Relaxed structures: Pm-3m SrZrO3(100) on I4/mmm Sr2TiO4(001)

4 cells of SrZrO3(100) on 5 of Sr2TiO4(001), with [001] along [2-10]; the film is strained by +4.8% and +4.8% in the plane and −1.8% along its normal. The learned potential PET-MAD placed the film on the substrate, for up to three pairs of terminations. DFT then relaxed up to 6 Å on each side of the interface, with the rest of the substrate held and the rest of the film rigid, and the same atoms of each slab alone.

The interface (120 O, 50 Sr, 15 Ti and 20 Zr atoms), relaxed in r2SCAN+rVV10:
205
Lattice="3.8813 7.7626 0 -7.7626 3.8813 0 0 0 50.4" pbc="T T F"
O -3.888 3.88 6.755
O -0.007 3.88 6.755
O -3.888 7.762 6.755
O -0.007 7.762 6.755
O 3.874 7.762 6.755
Sr -1.936 1.946 6.921
Sr -5.817 5.828 6.921
Sr -1.936 5.828 6.921
Sr 1.946 5.828 6.921
Sr -1.936 9.709 6.921
Ti 0.002 0.004 8.695
O -3.884 1.941 8.707
O -0.003 1.942 8.707
O -5.825 3.882 8.709
Ti -3.879 3.885 8.695
O -1.944 3.882 8.709
Ti 0.002 3.885 8.695
O 1.937 3.883 8.709
O -3.884 5.823 8.707
O -0.003 5.823 8.707
Ti -3.879 7.767 8.695
O -1.944 7.764 8.709
Ti 0.002 7.767 8.695
O 1.937 7.764 8.709
O -3.884 9.704 8.707
Sr -1.939 1.944 10.553
Sr -5.82 5.825 10.553
Sr -1.939 5.825 10.553
Sr 1.942 5.825 10.553
Sr -1.939 9.706 10.553
O -3.886 3.882 10.708
O -0.005 3.882 10.708
O -3.886 7.764 10.708
O -0.005 7.763 10.708
O 3.876 7.763 10.708
O -1.941 1.941 13.021
O -5.822 5.822 13.021
O -1.941 5.822 13.021
O 1.941 5.822 13.021
O -1.941 9.703 13.021
Sr 0 0 13.18
Sr -3.881 3.881 13.18
Sr 0 3.881 13.18
Sr -3.881 7.763 13.18
Sr 0 7.763 13.18
O -3.881 1.941 15.011
Ti -1.941 1.941 15.011
O 0 1.941 15.011
O -5.822 3.881 15.011
O -1.941 3.881 15.011
O 1.941 3.881 15.011
Ti -5.822 5.822 15.011
O -3.881 5.822 15.011
Ti -1.941 5.822 15.011
O 0 5.822 15.011
Ti 1.941 5.822 15.011
O -1.941 7.763 15.011
O 1.941 7.763 15.011
O -3.881 9.703 15.011
Ti -1.941 9.703 15.011
Sr 0 0 16.841
Sr -3.881 3.881 16.841
Sr 0 3.881 16.841
Sr -3.881 7.763 16.841
Sr 0 7.763 16.841
O -1.941 1.941 17
O -5.822 5.822 17
O -1.941 5.822 17
O 1.941 5.822 17
O -1.941 9.703 17
O -0.023 0.011 19.192
O -3.815 3.892 19.349
O -0.023 3.942 19.349
O -3.86 7.715 19.332
O -0.029 7.75 19.352
Sr -1.969 1.924 19.469
Sr -1.954 5.838 19.499
Sr 1.957 5.789 19.471
Sr -5.812 5.861 19.466
Sr -1.931 9.689 19.468
O -0.029 1.958 21.144
O -5.812 3.906 21.141
O -3.865 9.701 21.143
O 1.923 7.743 21.183
Ti 3.869 7.757 21.186
Ti -3.89 3.938 21.297
Ti -0.064 3.874 21.294
Ti 0.003 7.686 21.313
O -1.884 7.759 21.317
O -1.982 3.904 21.386
O 1.938 3.896 21.427
O -0.017 5.782 21.369
O -3.867 5.866 21.354
Ti -3.801 7.776 21.357
O -3.884 1.946 21.452
O -7.755 3.883 23.03
Sr -6.055 5.858 23.02
Sr -1.996 1.706 23.105
Sr 2.176 5.761 23.116
Sr -1.904 9.982 23.092
O -3.568 8.086 23.297
O -0.231 3.546 23.382
O -4.217 4.152 23.37
O 0.295 7.479 23.424
Sr -1.989 5.732 23.524
O -6.443 5.717 25.439
O -1.883 1.077 25.49
Zr -0.623 3.213 25.514
O -2.519 3.863 25.545
Zr -4.646 4.601 25.507
O -3.574 6.453 25.452
O -4.845 9.605 25.462
Zr 0.734 7.177 25.569
Zr -3.17 8.492 25.574
O -1.893 10.497 25.583
O 0.044 5.134 25.709
O -1.068 7.841 25.983
Sr -0.065 0.096 27.001
O -0.455 2.833 27.464
O -4.466 4.585 27.489
Sr -2.035 5.857 27.532
O 1.364 6.928 27.483
O -3.341 8.391 27.529
Sr -3.934 2.069 27.565
Sr 1.814 4.27 27.609
O -0.142 5.063 29.392
O -0.717 8.096 29.423
O -2.119 10.747 29.415
Zr -0.91 2.874 29.489
O -2.857 3.531 29.496
Zr -4.783 4.973 29.501
Zr 1.014 6.887 29.5
Zr -2.907 8.826 29.505
O -1.528 0.875 29.57
O -6.43 6.167 29.568
O -3.436 6.551 29.613
O -4.91 9.41 29.647
Sr -3.769 1.939 31.509
O -0.858 2.91 31.509
Sr -7.651 3.88 31.509
O -4.74 4.85 31.509
Sr -1.829 5.821 31.509
O 1.082 6.791 31.509
Sr -5.71 7.761 31.509
O -2.799 8.732 31.509
O -1.829 0.969 33.541
O -5.71 2.91 33.541
Zr -0.858 2.91 33.541
O -2.799 3.88 33.541
Zr -4.74 4.85 33.541
O 0.112 4.85 33.541
O -6.68 5.821 33.541
O -3.769 6.791 33.541
Zr 1.082 6.791 33.541
O -0.858 7.761 33.541
Zr -2.799 8.732 33.541
O -4.74 9.702 33.541
Sr -3.769 1.939 35.574
O -0.858 2.91 35.574
Sr -7.651 3.88 35.574
O -4.74 4.85 35.574
Sr -1.829 5.821 35.574
O 1.082 6.791 35.574
Sr -5.71 7.761 35.574
O -2.799 8.732 35.574
O -1.829 0.969 37.607
O -5.71 2.91 37.607
Zr -0.858 2.91 37.607
O -2.799 3.88 37.607
Zr -4.74 4.85 37.607
O 0.112 4.85 37.607
O -6.68 5.821 37.607
O -3.769 6.791 37.607
Zr 1.082 6.791 37.607
O -0.858 7.761 37.607
Zr -2.799 8.732 37.607
O -4.74 9.702 37.607
Sr -3.589 2.227 39.571
O -0.993 2.692 39.627
Sr -7.471 4.168 39.571
O -4.874 4.632 39.627
Sr -1.649 6.108 39.571
O 0.948 6.573 39.627
Sr -5.53 8.049 39.571
O -2.933 8.513 39.627
O -2.854 3.846 41.621
O 0.012 4.832 41.617
O -6.735 5.787 41.621
O -3.869 6.773 41.617
O -0.913 7.728 41.621
O 1.952 8.713 41.617
O -4.795 9.668 41.621
O -1.929 10.654 41.617
Zr -0.829 3.006 41.683
Zr -4.71 4.946 41.683
Zr 1.112 6.887 41.683
Zr -2.77 8.828 41.683
Sr -3.597 2.273 43.345
Sr -7.479 4.213 43.345
Sr -1.657 6.154 43.345
Sr -5.538 8.095 43.345
O -1.058 2.579 43.634
O -4.939 4.519 43.634
O 0.883 6.46 43.634
O -2.998 8.4 43.634

The strained slab of Pm-3m SrZrO3(100) alone (60 O, 20 Sr and 20 Zr atoms), relaxed in r2SCAN+rVV10:
100
Lattice="3.8813 7.7626 0 -7.7626 3.8813 0 0 0 32" pbc="T T F"
O -5.693 2.858 6.924
O 0.125 4.799 6.936
O -6.654 5.772 6.931
O -0.83 7.713 6.935
Zr -0.875 3.025 7.029
Zr -4.79 4.956 7.027
Zr 1.038 6.897 7.026
Zr -2.817 8.85 7.024
O -1.87 0.953 7.149
O -4.688 9.716 7.143
O -2.745 3.894 7.153
O -3.811 6.772 7.151
Sr -3.897 2.095 8.755
Sr 1.927 4.039 8.761
Sr -7.637 4.087 8.77
Sr -1.814 6.025 8.751
O -0.585 2.864 8.92
O -4.927 4.653 8.918
O 0.907 6.598 8.918
O -2.531 8.699 8.917
O -1.518 0.791 10.898
O -2.932 3.553 10.897
O -3.459 6.614 10.894
O -4.873 9.375 10.897
Zr -0.916 3.037 10.953
O -6.08 3.06 11.004
Zr -4.761 4.988 10.953
O -0.255 5 11.001
O -6.466 6.163 11.002
Zr 1.059 6.929 10.953
O -0.646 8.104 10.999
Zr -2.856 8.858 10.953
Sr -3.764 1.94 12.95
O -0.853 2.91 12.95
Sr -7.645 3.88 12.95
O -4.734 4.851 12.95
Sr -1.823 5.821 12.95
O 1.088 6.791 12.95
Sr -5.705 7.761 12.95
O -2.794 8.732 12.95
O -1.823 0.969 14.982
O -5.705 2.91 14.982
Zr -0.853 2.91 14.982
O -2.794 3.88 14.982
Zr -4.734 4.851 14.982
O 0.117 4.851 14.982
O -6.675 5.821 14.982
O -3.764 6.791 14.982
Zr 1.088 6.791 14.982
O -0.853 7.761 14.982
Zr -2.794 8.732 14.982
O -4.734 9.702 14.982
Sr -3.764 1.94 17.015
O -0.853 2.91 17.015
Sr -7.645 3.88 17.015
O -4.734 4.851 17.015
Sr -1.823 5.821 17.015
O 1.088 6.791 17.015
Sr -5.705 7.761 17.015
O -2.794 8.732 17.015
O -1.823 0.969 19.048
O -5.705 2.91 19.048
Zr -0.853 2.91 19.048
O -2.794 3.88 19.048
Zr -4.734 4.851 19.048
O 0.117 4.851 19.048
O -6.675 5.821 19.048
O -3.764 6.791 19.048
Zr 1.088 6.791 19.048
O -0.853 7.761 19.048
Zr -2.794 8.732 19.048
O -4.734 9.702 19.048
Sr -3.584 2.227 21.012
Sr -7.465 4.168 21.012
Sr -1.644 6.108 21.012
Sr -5.525 8.049 21.012
O -0.988 2.692 21.068
O -4.869 4.632 21.068
O 0.953 6.573 21.068
O -2.928 8.514 21.068
Zr -0.824 3.006 23.124
O -2.849 3.847 23.062
O 0.017 4.832 23.058
Zr -4.705 4.947 23.124
O -6.73 5.787 23.062
O -3.864 6.773 23.058
Zr 1.117 6.887 23.124
O -0.908 7.728 23.062
O 1.958 8.713 23.058
Zr -2.764 8.828 23.124
O -4.79 9.668 23.062
O -1.924 10.654 23.058
Sr -3.592 2.273 24.787
Sr -7.474 4.214 24.787
Sr -1.652 6.154 24.787
Sr -5.533 8.095 24.787
O -1.053 2.579 25.076
O -4.934 4.519 25.076
O 0.888 6.46 25.076
O -2.993 8.401 25.076

The interface (120 O, 50 Sr, 15 Ti and 20 Zr atoms), relaxed in r2SCAN+rVV10:
205
Lattice="3.8813 7.7626 0 -7.7626 3.8813 0 0 0 50.4" pbc="T T F"
O -3.888 3.88 6.777
O -0.007 3.88 6.777
O -3.888 7.762 6.777
O -0.007 7.762 6.777
O 3.874 7.762 6.777
Sr -1.936 1.946 6.943
Sr -5.817 5.828 6.943
Sr -1.936 5.828 6.943
Sr 1.946 5.828 6.943
Sr -1.936 9.709 6.943
Ti 0.002 0.004 8.717
O -3.884 1.941 8.729
O -0.003 1.942 8.729
O -5.825 3.882 8.731
Ti -3.879 3.885 8.717
O -1.944 3.882 8.731
Ti 0.002 3.885 8.717
O 1.937 3.883 8.731
O -3.884 5.823 8.729
O -0.003 5.823 8.729
Ti -3.879 7.767 8.717
O -1.944 7.764 8.731
Ti 0.002 7.767 8.717
O 1.937 7.764 8.731
O -3.884 9.704 8.729
Sr -1.939 1.944 10.575
Sr -5.82 5.825 10.575
Sr -1.939 5.825 10.575
Sr 1.942 5.825 10.575
Sr -1.939 9.706 10.575
O -3.886 3.882 10.73
O -0.005 3.882 10.73
O -3.886 7.764 10.73
O -0.005 7.763 10.73
O 3.876 7.763 10.73
O -1.941 1.941 13.043
O -5.822 5.822 13.043
O -1.941 5.822 13.043
O 1.941 5.822 13.043
O -1.941 9.703 13.043
Sr 0 0 13.202
Sr -3.881 3.881 13.202
Sr 0 3.881 13.202
Sr -3.881 7.763 13.202
Sr 0 7.763 13.202
O -3.881 1.941 15.033
Ti -1.941 1.941 15.033
O 0 1.941 15.033
O -5.822 3.881 15.033
O -1.941 3.881 15.033
O 1.941 3.881 15.033
Ti -5.822 5.822 15.033
O -3.881 5.822 15.033
Ti -1.941 5.822 15.033
O 0 5.822 15.033
Ti 1.941 5.822 15.033
O -1.941 7.763 15.033
O 1.941 7.763 15.033
O -3.881 9.703 15.033
Ti -1.941 9.703 15.033
Sr 0 0 16.864
Sr -3.881 3.881 16.864
Sr 0 3.881 16.864
Sr -3.881 7.763 16.864
Sr 0 7.763 16.864
O -1.941 1.941 17.022
O -5.822 5.822 17.022
O -1.941 5.822 17.022
O 1.941 5.822 17.022
O -1.941 9.703 17.022
O -3.889 3.887 19.335
O 0.024 3.881 19.33
O -3.895 7.766 19.339
O 0 7.77 19.284
O -3.879 11.62 19.367
Sr -1.935 1.955 19.49
Sr -5.807 5.804 19.489
Sr -1.924 5.822 19.47
Sr 1.941 5.843 19.497
Sr -1.957 9.701 19.488
O -3.869 1.957 21.231
O -1.962 7.761 21.24
O 0.015 1.952 21.33
Ti -3.893 3.85 21.331
Ti 0.078 3.893 21.316
O -3.865 5.779 21.306
O 0.022 5.838 21.28
O -5.787 7.723 21.295
Ti -3.892 7.738 21.324
Ti -0.012 7.827 21.305
O 1.932 7.792 21.317
Ti -0.022 0.025 21.353
O -5.839 3.852 21.371
O -1.912 3.882 21.36
O -3.925 9.689 21.437
Sr -1.821 5.788 22.957
Sr -1.867 2.12 23.185
Sr -5.739 5.717 23.158
Sr 1.822 6.077 23.218
O -0.145 7.842 23.192
Sr -2.135 9.596 23.186
O -0.111 0.112 23.349
O -3.889 3.752 23.342
O 0.176 3.999 23.282
O -3.759 7.521 23.336
O -1.363 2.85 25.582
O -5.495 5.521 25.59
O 1.205 6.573 25.623
O -2.862 9.582 25.609
Sr 1.009 4.019 25.75
Sr -3.158 6.788 25.712
Sr -0.474 0.37 25.849
Sr -4.3 2.821 25.821
O -3.249 4.612 27.331
Zr 0.444 7.172 27.409
O -4.633 7.603 27.401
O -1.528 7.697 27.367
O -2.842 1.454 27.466
Zr -1.554 3.392 27.527
Zr -5.447 5.31 27.634
Zr -3.371 9.35 27.568
O -0.202 4.989 27.679
O 0.376 2.088 27.755
O -5.859 3.317 27.808
O 2.824 6.673 27.854
O -1.652 3.079 29.538
O 0.553 7.253 29.509
O -3.035 8.932 29.538
Sr -0.717 0.583 29.634
Sr -4.277 2.183 29.646
Sr 1.561 4.312 29.559
O -5.016 5.687 29.554
Sr -2.448 6.41 29.567
O -2.355 1.405 31.558
O 0.556 2.375 31.558
O -6.237 3.346 31.558
Zr -1.385 3.346 31.558
O -3.326 4.316 31.558
Zr -5.266 5.286 31.558
O -0.415 5.286 31.558
O 2.496 6.257 31.558
O -4.296 7.227 31.558
Zr 0.556 7.227 31.558
O -1.385 8.197 31.558
Zr -3.326 9.168 31.558
Sr -0.415 0.435 33.591
Sr -4.296 2.375 33.591
O -1.385 3.346 33.591
Sr 1.526 4.316 33.591
O -5.266 5.286 33.591
Sr -2.355 6.257 33.591
O 0.556 7.227 33.591
O -3.326 9.168 33.591
O -2.355 1.405 35.623
O 0.556 2.375 35.623
O -6.237 3.346 35.623
Zr -1.385 3.346 35.623
O -3.326 4.316 35.623
Zr -5.266 5.286 35.623
O -0.415 5.286 35.623
O 2.496 6.257 35.623
O -4.296 7.227 35.623
Zr 0.556 7.227 35.623
O -1.385 8.197 35.623
Zr -3.326 9.168 35.623
Sr -0.415 0.435 37.656
Sr -4.296 2.375 37.656
O -1.385 3.346 37.656
Sr 1.526 4.316 37.656
O -5.266 5.286 37.656
Sr -2.355 6.257 37.656
O 0.556 7.227 37.656
O -3.326 9.168 37.656
O 0.594 2.369 39.646
O -3.288 4.31 39.646
O 2.534 6.25 39.646
O -1.347 8.191 39.646
O -2.295 1.387 39.661
O -6.176 3.327 39.661
Zr -1.444 3.35 39.653
Zr -5.326 5.291 39.653
O -0.354 5.268 39.661
O -4.235 7.209 39.661
Zr 0.496 7.231 39.653
Zr -3.385 9.172 39.653
O -1.262 3.32 41.723
O -5.144 5.26 41.723
O 0.678 7.201 41.723
O -3.203 9.142 41.723
Sr -0.667 0.487 41.889
Sr -4.548 2.428 41.889
Sr 1.274 4.369 41.889
Sr -2.608 6.309 41.889
O -2.372 1.435 43.609
O 0.567 2.368 43.59
O -6.253 3.375 43.609
Zr -1.534 3.36 43.617
O -3.314 4.309 43.59
Zr -5.416 5.301 43.617
O -0.431 5.316 43.609
O 2.508 6.25 43.59
Zr 0.406 7.241 43.617
O -4.312 7.256 43.609
O -1.374 8.19 43.59
Zr -3.475 9.182 43.617

The strained slab of Pm-3m SrZrO3(100) alone (60 O, 20 Sr and 20 Zr atoms), relaxed in r2SCAN+rVV10:
100
Lattice="3.8813 7.7626 0 -7.7626 3.8813 0 0 0 32" pbc="T T F"
O -0.813 3.235 6.995
O -5.658 4.854 6.995
O 0.164 6.795 6.996
O -2.753 9.056 6.996
Sr -0.355 0.807 7.224
Sr -4.568 2.637 7.224
Sr 1.254 4.579 7.224
Sr -2.296 6.629 7.225
O -2.654 1.523 8.677
O -3.159 4.589 8.676
O 2.663 6.53 8.675
O -4.595 7.345 8.676
Zr -1.408 3.486 8.891
Zr -5.332 5.412 8.891
Zr 0.49 7.353 8.891
Zr -3.349 9.307 8.891
O 0.448 2.023 9.201
O -5.94 3.128 9.202
O -0.118 5.069 9.202
O -1.493 7.845 9.202
O -1.637 3.107 10.923
O -4.921 5.246 10.922
O 0.902 7.186 10.923
O -3.579 8.928 10.923
Sr -0.612 0.582 11.029
Sr -4.225 2.614 11.027
Sr 1.595 4.553 11.029
Sr -2.554 6.404 11.028
O -2.357 1.409 12.945
O 0.554 2.379 12.945
O -6.238 3.35 12.945
Zr -1.386 3.35 12.945
O -3.327 4.32 12.945
Zr -5.268 5.29 12.945
O -0.416 5.29 12.945
O 2.495 6.261 12.945
O -4.297 7.231 12.945
Zr 0.554 7.231 12.945
O -1.386 8.201 12.945
Zr -3.327 9.172 12.945
Sr -0.416 0.439 14.978
Sr -4.297 2.379 14.978
O -1.386 3.35 14.978
Sr 1.525 4.32 14.978
O -5.268 5.29 14.978
Sr -2.357 6.261 14.978
O 0.554 7.231 14.978
O -3.327 9.172 14.978
O -2.357 1.409 17.01
O 0.554 2.379 17.01
O -6.238 3.35 17.01
Zr -1.386 3.35 17.01
O -3.327 4.32 17.01
Zr -5.268 5.29 17.01
O -0.416 5.29 17.01
O 2.495 6.261 17.01
O -4.297 7.231 17.01
Zr 0.554 7.231 17.01
O -1.386 8.201 17.01
Zr -3.327 9.172 17.01
Sr -0.416 0.439 19.043
Sr -4.297 2.379 19.043
O -1.386 3.35 19.043
Sr 1.525 4.32 19.043
O -5.268 5.29 19.043
Sr -2.357 6.261 19.043
O 0.554 7.231 19.043
O -3.327 9.172 19.043
O -2.296 1.391 21.048
O 0.592 2.373 21.033
O -6.177 3.331 21.048
Zr -1.446 3.354 21.04
O -3.289 4.314 21.033
Zr -5.327 5.295 21.04
O -0.355 5.272 21.048
O 2.533 6.254 21.033
O -4.236 7.213 21.048
Zr 0.495 7.236 21.04
O -1.348 8.195 21.033
Zr -3.386 9.176 21.04
O -1.264 3.324 23.11
O -5.145 5.265 23.11
O 0.677 7.205 23.11
O -3.204 9.146 23.11
Sr -0.668 0.491 23.277
Sr -4.55 2.432 23.277
Sr 1.272 4.373 23.277
Sr -2.609 6.313 23.277
O -2.373 1.439 24.996
O 0.566 2.372 24.978
O -6.254 3.379 24.996
Zr -1.536 3.364 25.004
O -3.315 4.313 24.978
Zr -5.417 5.305 25.004
O -0.432 5.32 24.996
O 2.507 6.254 24.978
Zr 0.405 7.245 25.004
O -4.314 7.261 24.996
O -1.375 8.194 24.978
Zr -3.476 9.186 25.004
